Relaxed structures: amorphous Ni82N12Mo6

A learned potential made each cell by melting and quenching, and DFT then relaxed it at 0 K.

A cell of the glass, with its volume free (6 Mo, 12 N and 82 Ni atoms), relaxed in r2SCAN:
100
Lattice="10.2291 0 0 0 10.2291 0 0 0 10.2291" pbc="T T T"
Ni 3.004 7.181 0.05
Ni 0.979 0.751 0.175
Ni 6.713 4.016 0.34
Ni 2.443 4.82 0.353
Ni 0.795 8.153 0.374
Ni 8.487 1.737 0.475
Mo 0.039 5.757 0.452
Ni 4.888 5.803 0.684
Ni 7.585 6.211 0.691
Ni 7.024 10.014 0.821
Ni 3.217 9.567 0.85
Ni 4.557 3.332 0.958
Ni 5.604 8.068 0.96
Ni 8.771 3.997 1.298
Ni 2.267 2.738 1.4
Ni 8.957 8.047 1.535
Ni 5.004 0.935 1.621
N 1.249 1.291 1.876
Ni 1.637 6.528 2.109
Ni 0.864 9.648 2.191
Ni 8.699 0.161 2.294
Ni 7.006 2.309 2.287
Ni 9.95 2.162 2.378
Ni 0.73 4.33 2.44
Ni 3.671 7.703 2.371
Mo 3.658 4.952 2.613
N 2.718 9.36 2.556
Ni 6.292 4.74 2.695
Ni 9.12 5.85 2.743
N 5.456 8.228 2.837
Ni 7.089 7.3 2.966
Mo 2.724 1.018 3.267
Ni 4.754 2.745 3.335
N 8.861 7.547 3.336
N 4.682 0.844 3.467
N 1.94 5.273 3.545
Mo 6.256 9.866 3.514
Ni 0.382 7.758 3.592
Ni 8.483 3.858 3.785
Ni 5.101 6.735 3.992
Ni 8.34 1.54 4.138
Ni 2.308 8.876 4.22
Ni 0.353 0.412 4.319
Ni 2.424 3.544 4.288
Ni 8.647 9.114 4.309
N 1.582 1.86 4.628
Ni 2.791 6.496 4.715
Ni 4.714 4.597 4.811
Ni 6.557 2.911 4.94
Ni 0.613 5.284 4.869
Ni 0.058 2.828 4.953
Ni 6.95 5.465 4.971
Ni 8.876 6.81 5.085
Ni 4.8 0.944 5.409
N 5.752 9.5 5.509
Ni 6.702 7.913 5.556
N 2.432 8.072 5.827
Ni 7.444 0.238 5.92
Ni 4.293 8.333 5.855
Ni 0.473 8.593 5.916
N 9.245 9.761 5.92
Ni 2.408 2.089 6.207
Ni 8.964 4.638 6.238
Ni 8.438 2.363 6.509
Ni 2.476 4.793 6.536
Ni 2.506 9.958 6.485
Ni 0.089 0.806 6.602
Ni 4.399 3.323 6.635
Ni 5.014 6.106 6.624
N 0.567 4.996 6.757
Ni 6.686 4.258 7.01
Ni 6.226 1.886 7.234
Ni 7.645 6.569 7.244
Ni 10.076 6.648 7.214
Ni 8.578 8.77 7.307
Ni 0.447 3.198 7.416
Ni 5.688 9.581 7.389
Mo 2.462 7.219 7.55
Ni 4.082 1.193 7.775
Ni 1.723 1.252 8.305
Ni 0.56 9.279 8.358
Ni 7.506 0.387 8.589
Ni 2.756 3.276 8.592
Ni 1.176 5.212 8.579
Ni 3.772 5.415 8.641
Ni 4.772 7.67 8.605
Ni 9.62 1.435 8.687
Ni 7.795 2.921 8.725
Ni 5.159 3.456 8.808
Ni 3.034 9.481 8.755
Ni 8.74 5.008 8.909
Mo 6.261 5.779 8.904
N 1.836 8.141 9.125
Ni 7.002 8.289 9.224
Ni 9.133 7.4 9.274
Ni 5.167 9.886 9.648
Ni 3.534 1.472 9.995
Ni 6.134 1.759 9.996
Ni 0.399 3.302 9.987
Ni 9.154 9.704 10.078

A cell of the glass, with its volume free (6 Mo, 12 N and 82 Ni atoms), relaxed in r2SCAN:
100
Lattice="10.2447 0 0 0 10.2447 0 0 0 10.2447" pbc="T T T"
Ni 0.191 5.309 0.028
Ni 8.024 5.787 0.047
Ni 1.716 0.859 0.267
Ni 7.076 3.274 0.342
Ni 8.703 10.067 0.264
Ni 3.974 8.329 0.357
Ni 9.363 7.767 0.633
Ni 4.519 0.471 0.72
Ni 6.754 8.759 0.694
N 10.145 1.072 0.812
Ni 5.759 6.662 0.759
Ni 1.551 7.401 1.009
Ni 4.466 4.511 1.094
Ni 6.707 0.963 1.354
Ni 0.418 9.576 1.48
N 2.943 0.565 1.602
Ni 3.103 2.421 1.617
Ni 1.999 5.064 1.596
Ni 0.635 2.636 1.685
Ni 8.949 4.046 1.706
Ni 6.664 4.881 2.048
Ni 8.859 1.427 2.091
Ni 10.113 6.068 2.235
Mo 3.831 6.699 2.177
Ni 7.893 6.92 2.169
Ni 5.334 2.696 2.323
Ni 2.63 9.112 2.279
Ni 5.308 9.15 2.409
N 1.945 3.476 2.628
Mo 7.912 9.42 2.771
Ni 3.803 0.74 3.231
Ni 9.953 8.108 3.166
Ni 7.447 2.902 3.287
Ni 3.485 4.291 3.306
Ni 5.881 6.912 3.38
Ni 0.021 0.27 3.615
Ni 1.972 7.087 3.563
Ni 6.09 0.891 3.689
Ni 0.826 4.473 3.665
Ni 8.573 4.963 3.886
Ni 9.663 2.69 4.03
Ni 1.938 2.221 4.055
Mo 5.792 4.527 4.184
Ni 4.07 8.464 4.254
Ni 8.05 7.16 4.518
Ni 8.186 1.008 4.643
Ni 6.425 8.936 4.647
Ni 2.181 9.856 4.611
Ni 4.291 2.59 4.766
Ni 3.941 6.093 4.806
Ni 0.15 6.418 4.854
N 1.987 6.161 5.287
Ni 8.972 9.141 5.28
N 0.466 9.717 5.261
Ni 4.585 0.328 5.436
Ni 6.486 2.402 5.565
Ni 2.362 4.366 5.625
Ni 9.962 4.213 5.819
Ni 6.12 6.438 5.79
Mo 0.425 1.281 5.907
Ni 7.572 4.475 6.025
Ni 2.65 7.72 5.987
Ni 2.671 2.055 6.374
Ni 6.758 0.21 6.493
Ni 5.161 4.194 6.517
Ni 8.927 6.34 6.55
Ni 8.652 2.33 6.717
Ni 7.418 8.158 6.734
Ni 4.891 8.51 6.673
Ni 0.616 8.789 6.887
Ni 2.891 9.919 6.858
Ni 1.265 6.028 7.141
Ni 4.206 6.232 7.333
Ni 4.813 1.749 7.364
Ni 0.999 3.359 7.563
Ni 9.077 0.073 7.803
Ni 3.292 3.983 7.847
N 6.287 9.062 7.945
Ni 7.11 6.053 7.983
Ni 1.262 0.91 8.148
Ni 6.766 3.069 8.083
N 1.039 7.592 8.182
Ni 8.988 4.477 8.261
N 8.068 1.626 8.363
Ni 2.81 7.857 8.423
Ni 9.705 6.903 8.676
Ni 5.437 7.653 8.866
N 4.729 0.903 9.041
Ni 7.893 8.335 8.982
Mo 6.629 0.439 9.068
Ni 5.408 4.902 9.104
Ni 3.258 10.098 9.053
N 0.284 3.833 9.187
N 7.262 4.536 9.159
Mo 9.684 2.095 9.442
Ni 0.737 8.998 9.355
N 3.717 4.239 9.623
Ni 4.626 2.604 9.729
Ni 2.008 3.487 9.88
Ni 3.324 6.056 9.894

A cell of the glass, with its volume free (6 Mo, 12 N and 82 Ni atoms), relaxed in r2SCAN:
100
Lattice="10.2204 0 0 0 10.2204 0 0 0 10.2204" pbc="T T T"
Ni 3.405 1.992 0.124
Mo 1.266 0.591 0.161
Ni 1.18 3.027 0.222
Ni 5.959 8.774 0.279
Ni 3.41 4.375 0.44
Ni 3.637 9.66 0.367
Ni 8.489 8.308 0.521
N 1.877 9.057 0.69
Ni 0.701 5.152 0.824
Ni 4.432 7.007 0.895
Ni 9.386 1.851 0.962
Ni 5.414 1.178 1.079
Ni 0.627 7.645 1.137
Ni 8.913 6.196 1.464
Ni 6.722 5.031 1.62
Ni 7.391 0.011 1.713
Ni 7.222 2.612 1.73
Ni 9.714 9.757 2.016
Ni 2.577 6.076 2.113
Ni 3.292 0.918 2.339
Ni 1.917 3.633 2.344
Ni 9.411 3.736 2.315
N 3.522 4.512 2.261
N 5.69 6.452 2.272
Ni 2.61 8.593 2.34
Ni 5.04 9.455 2.389
Ni 4.982 3.426 2.468
Mo 7.093 7.757 2.518
Ni 0.839 1.417 2.702
N 1.239 7.204 2.913
Ni 8.628 1.594 3.345
N 2.416 2.141 3.3
Ni 5.868 1.283 3.42
Ni 0.521 5.383 3.4
Ni 4.464 7.35 3.361
Ni 9.655 7.579 3.436
Ni 8.248 5.483 3.556
N 9.951 0.258 3.736
Ni 5.848 5.41 3.946
Ni 7.15 3.337 3.952
Ni 3.295 4.765 4.17
Ni 8.413 9.501 4.178
Ni 3.868 2.335 4.429
Ni 1.285 9.688 4.362
Ni 6.095 9.195 4.481
Ni 3.984 0.005 4.642
Ni 1.491 2.942 4.631
Mo 2.095 7.035 4.667
Ni 9.488 3.725 4.784
N 4.105 6.308 4.912
Ni 7.393 7.231 4.969
N 2.796 8.894 5.152
Ni 9.724 1.061 5.447
Ni 9.514 6.165 5.429
Mo 6.991 1.124 5.487
Ni 5.633 3.309 5.743
Ni 7.517 4.909 5.751
Ni 1.192 4.977 5.874
Mo 4.439 7.994 5.905
Ni 9.895 8.526 5.872
Ni 2.064 1.109 6.14
Ni 3.013 3.633 6.44
Ni 5.333 5.649 6.428
Ni 7.588 9.027 6.447
Ni 8.281 2.863 6.582
Ni 4.26 1.557 6.691
Ni 0.482 2.818 6.75
Ni 2.125 8.663 6.827
Ni 5.499 9.918 6.998
Ni 8.084 6.605 7.3
N 4.072 4.755 7.438
Ni 2.883 6.123 7.365
Ni 0.582 6.75 7.396
Ni 8.468 0.763 7.535
N 0.433 8.607 7.547
Ni 9.404 4.702 7.579
Ni 6.379 2.109 7.718
Ni 0.547 0.249 7.827
Ni 6.075 7.668 7.787
Ni 6.924 4.447 8.05
Ni 3.052 0.098 8.252
Ni 9.031 8.458 8.33
Ni 2.022 2.176 8.369
Ni 4.23 3.231 8.429
Ni 1.266 4.516 8.546
Ni 3.852 8.044 8.65
Ni 9.708 2.361 8.812
Ni 7.043 9.702 8.767
Ni 4.768 5.639 8.935
Ni 5.073 0.817 9.083
Ni 1.356 8.509 9.188
Ni 9.709 6.371 9.429
N 5.377 7.337 9.501
Ni 2.298 6.367 9.746
Ni 7.199 6.574 9.692
Ni 9.195 0.054 9.794
Ni 7.405 1.604 9.799
N 6.872 4.742 9.919
Ni 5.731 3.338 10.181
Mo 8.685 4.119 10.153

A cell of the glass, with its volume free (6 Mo, 12 N and 82 Ni atoms), relaxed in r2SCAN:
100
Lattice="10.2403 0 0 0 10.2403 0 0 0 10.2403" pbc="T T T"
Ni 5.464 8.673 0.096
Mo 4.83 6.258 0.345
Ni 1.008 9.388 0.257
Mo 0.124 1.654 0.412
N 6.816 6.024 0.481
Ni 2.461 5.234 0.58
Ni 8.713 5.809 0.611
Mo 7.159 0.237 0.729
Ni 0.209 4.195 0.918
Ni 2.511 0.767 0.974
Ni 4.758 0.409 1.12
Ni 5.822 2.632 1.075
Ni 8.277 3.037 1.227
Ni 3.177 8.466 1.235
Ni 2.209 3.02 1.328
Ni 0.837 6.794 1.282
Ni 7.261 7.624 1.338
Ni 9.741 8.603 1.824
N 8.069 9.199 1.827
Ni 4.266 4.391 1.969
Ni 6.673 4.959 2.043
N 7.237 1.734 2.083
Ni 8.879 0.604 2.53
Ni 1.025 0.38 2.618
Ni 3.959 2.126 2.559
Ni 0.032 2.651 2.618
Ni 5.178 7.888 2.605
Ni 3.216 6.431 2.674
Ni 8.973 4.744 2.909
Mo 1.297 4.957 2.927
Ni 1.57 8.31 3.093
N 3.446 8.288 3.062
Ni 5.955 1.004 3.274
Ni 3.572 10.154 3.323
Ni 7.165 8.96 3.39
Ni 9.942 6.857 3.527
Ni 8.015 2.513 3.695
Ni 5.738 3.374 3.684
Ni 7.556 6.451 3.765
Ni 2.01 2.246 3.902
Ni 5.31 5.693 3.895
Ni 9.913 9.325 4.132
Ni 3.542 4.212 4.271
Ni 10.085 1.366 4.533
N 1.741 3.979 4.526
Ni 10.146 3.82 4.839
Ni 3.268 8.173 4.894
Ni 1.849 0.032 5.029
Ni 7.945 0.338 5.049
Ni 7.608 4.42 4.989
Ni 5.672 7.661 5.034
Ni 4.117 1.994 5.078
N 6.829 9.093 5.192
Ni 8.389 8.069 5.335
Ni 5.244 10.11 5.32
Ni 0.84 7.872 5.442
Ni 6.448 2.114 5.724
Ni 9.441 5.915 5.665
Ni 5.355 4.159 5.951
Ni 3.921 6.048 5.97
Ni 8.768 2.466 6.094
Ni 1.94 4.635 6.188
Ni 1.237 2.233 6.496
Ni 6.842 6.171 6.466
N 2.533 7.557 6.517
Ni 9.993 0.124 6.588
N 1.635 0.409 6.867
Mo 3.541 0.752 7.11
Ni 6.601 8.717 7.119
N 4.914 9.602 7.199
Ni 7.716 0.782 7.347
Ni 3.457 3.264 7.285
Ni 10.163 4.196 7.294
Ni 1.079 6.538 7.32
Ni 7.473 3.954 7.417
Ni 9.436 8.199 7.417
N 7.786 7.392 7.531
Mo 4.086 7.846 7.706
Ni 1.563 8.906 7.674
Ni 5.552 2.698 8.012
Ni 5.168 5.345 8.025
Ni 8.824 5.962 8.057
Ni 9.73 2.047 8.231
Ni 2.795 5.288 8.368
Ni 5.638 0.258 8.741
Ni 1.466 0.818 8.79
N 7.508 0.331 9.094
Ni 6.904 7.024 9.1
Ni 9.325 10.058 9.126
Ni 1.566 3.261 9.159
Ni 7.501 2.199 9.287
Ni 9.028 3.945 9.332
Ni 0.55 5.532 9.343
Ni 3.706 1.776 9.415
Ni 3.332 9.657 9.409
Ni 2.079 7.358 9.521
Ni 6.657 4.403 9.731
Ni 9.809 7.693 9.682
N 3.882 7.801 9.698
Ni 4.214 3.94 9.786

A cell of the glass, with its volume free (6 Mo, 12 N and 82 Ni atoms), relaxed in r2SCAN:
100
Lattice="10.2368 0 0 0 10.2368 0 0 0 10.2368" pbc="T T T"
Ni 0.288 9.989 0.089
Ni 2.556 8.937 0.225
N 2.014 0.557 0.285
Ni 4.162 4.941 0.272
Ni 7.558 7.31 0.256
Ni 0.993 2.162 0.355
Ni 1.131 5.224 0.809
Ni 9.903 7.746 0.853
Ni 6.053 0.859 0.991
Ni 6.509 5.06 0.963
Ni 8.993 5.497 1.108
Ni 3.64 0.779 1.25
Ni 8.122 3.178 1.218
Ni 2.831 6.8 1.349
Ni 5.257 6.967 1.253
Ni 5.247 3.055 1.541
Ni 8.395 10.094 1.518
Ni 2.855 3.301 1.663
N 10.083 9.382 1.785
Ni 6.352 8.873 2.051
N 1.253 2.343 2.187
Ni 3.97 8.773 2.3
Ni 1.481 8.754 2.454
N 6.912 0.307 2.6
Ni 4.541 5.227 2.621
Ni 7.62 6.793 2.6
Mo 0.065 3.801 2.671
Ni 0.041 0.79 2.793
Ni 0.382 6.422 2.77
N 2.826 10.057 2.881
N 8.436 3.433 3.08
Ni 6.685 3.966 3.062
Ni 9.345 8.512 3.218
Ni 5.402 1.225 3.269
Ni 7.973 1.668 3.311
Ni 2.275 4.973 3.348
Mo 2.514 1.534 3.535
Ni 5.313 7.238 3.626
Ni 2.896 7.183 3.757
Ni 4.329 3.318 3.85
Ni 7.439 9.692 4.228
N 6.997 6.798 4.292
N 1.079 3.932 4.398
Ni 4.923 9.47 4.481
N 0.741 1.197 4.567
Ni 2.593 9.396 4.697
Ni 0.785 7.703 4.757
Ni 8.413 3.949 4.917
Ni 6.248 5.296 4.87
Ni 6.445 2.522 5.033
Ni 0.245 5.395 5.038
Ni 8.649 7.037 4.99
Ni 3.856 5.549 5.075
Mo 10.104 9.848 5.222
Ni 4.293 1.482 5.447
Ni 0.077 2.695 5.526
Ni 2.502 3.465 5.5
Ni 6.396 7.864 5.667
Ni 8.27 1.205 5.818
Ni 3.99 7.776 5.932
Ni 1.915 1.106 6.111
Ni 4.85 3.772 6.144
Ni 6.15 0.087 6.237
Ni 2.021 6.501 6.336
Ni 8.245 9.016 6.572
Ni 1.649 8.89 6.791
Ni 7.061 4.42 6.876
Ni 3.921 9.901 6.922
Ni 5.222 6.11 7.024
Ni 9.996 7.322 6.966
Ni 9.468 4.915 7.128
Ni 6.091 2.209 7.333
Ni 3.178 4.776 7.393
Ni 10.1 0.516 7.645
Ni 3.541 2.335 7.563
Ni 7.618 6.784 7.56
Mo 8.713 2.707 7.679
Ni 1.03 2.812 7.767
Ni 5.845 8.527 7.924
Ni 7.599 0.464 8.025
Ni 1.198 5.633 8.419
Ni 5.22 4.184 8.535
N 2.573 8.832 8.475
Mo 2.27 0.602 8.652
Mo 3.437 7.066 8.694
Ni 5.174 0.541 8.781
Ni 8.919 8.761 8.836
Ni 0.922 8.016 8.927
Ni 7.644 4.803 9.142
Ni 9.373 6.412 9.154
Ni 5.817 6.474 9.246
Ni 2.382 3.79 9.404
Ni 6.554 2.512 9.639
N 8.341 3.044 9.615
Ni 9.973 3.968 9.591
Ni 8.835 1.281 9.863
Ni 4.177 2.386 9.851
N 2.575 5.764 9.927
Ni 7.022 9.507 9.854
Ni 4.883 8.827 10.182

A cell of the glass, with its volume free (6 Mo, 12 N and 82 Ni atoms), relaxed in r2SCAN:
100
Lattice="10.2518 0 0 0 10.2518 0 0 0 10.2518" pbc="T T T"
N 10.209 4.818 0.138
Ni 9.305 6.391 0.119
Ni 3.136 6.789 0.136
Ni 7.094 4.435 0.253
Ni 2.907 9.533 0.43
Ni 3.355 4.136 0.525
Ni 9.822 1.494 0.834
Ni 5.247 0.115 0.939
Ni 5.339 5.737 0.886
Ni 7.1 7.383 0.858
N 1.1 8.807 0.914
Mo 7.647 10.093 1.079
Ni 4.762 8.059 1.299
Ni 9.464 8.45 1.348
Ni 3.628 1.752 1.432
Mo 1.347 5.372 1.409
Ni 9.378 3.834 1.472
Ni 1.428 2.773 1.683
Mo 1.067 0.147 2.052
Ni 2.032 7.77 2.054
Ni 5.44 3.697 2.204
Ni 7.894 2.142 2.426
Ni 7.508 5.359 2.352
Ni 3.678 6.122 2.384
Ni 3.538 9.805 2.761
Ni 9.659 6.01 2.941
N 7.218 0.383 2.978
Ni 5.576 1.342 3.022
N 7.127 3.712 3.035
Ni 3.046 4.024 3.041
Ni 5.967 9.153 3.025
N 4.155 2.529 3.057
Ni 7.977 7.79 3.104
Ni 5.811 6.73 3.219
Ni 9.014 10.083 3.326
Ni 0.004 1.875 3.52
Ni 0.673 4.078 3.492
Ni 0.118 8.129 3.507
Ni 2.494 1.707 3.651
Ni 1.799 6.182 3.882
Ni 8.595 3.801 4.192
Ni 3.682 7.788 4.167
Ni 6.228 4.494 4.426
N 3.008 9.451 4.503
Ni 1.234 9.995 4.52
Ni 4.166 5.565 4.749
Ni 7 0.097 4.936
Ni 4.477 0.189 4.945
Ni 4.364 2.809 4.904
Ni 7.852 6.314 4.958
Ni 5.94 8.018 5.186
Ni 2.175 3.948 5.297
Ni 10.234 5.548 5.278
Ni 8.818 8.604 5.335
Ni 9.262 0.935 5.526
Ni 0.85 7.773 5.63
N 8.542 2.695 5.807
Ni 6.719 2.547 5.879
Ni 0.062 3.102 5.859
N 5.749 0.952 6.005
Mo 1.829 1.524 6.118
Ni 2.243 6.075 6.258
Ni 2.841 9.03 6.261
N 3.27 2.763 6.535
Ni 6.053 5.376 6.632
Ni 8.408 4.443 6.662
Ni 3.983 4.437 6.838
N 7.701 6.169 6.885
Ni 4.304 7.036 6.853
Ni 0.249 9.681 6.921
Ni 5.442 9.751 7.109
Ni 7.979 9.825 7.229
Ni 4.855 1.973 7.271
Mo 9.439 6.997 7.269
Ni 6.812 7.783 7.33
Ni 0.611 4.731 7.468
Ni 8.491 2.086 7.579
Ni 2.302 0.167 8.101
Ni 1.692 7.631 8.085
Ni 0.487 1.782 8.178
Ni 6.74 3.461 8.304
Ni 2.973 2.823 8.444
Ni 2.625 5.3 8.614
N 3.435 6.984 8.556
Ni 3.862 8.762 8.617
Ni 6.545 1.02 8.747
Ni 7.417 5.915 8.772
Ni 4.915 4.596 9.017
N 10.152 7.51 9.028
Ni 9.088 4.072 9.07
Ni 5.303 6.928 9.139
Ni 8.839 0.45 9.198
Ni 4.177 0.823 9.288
Ni 8.371 8.334 9.269
Ni 6.161 9.085 9.435
Mo 0.499 9.416 9.434
Ni 1.152 3.634 9.655
Ni 1.878 1.386 10.096
Ni 7.802 2.29 10.21
Ni 5.403 2.628 10.2
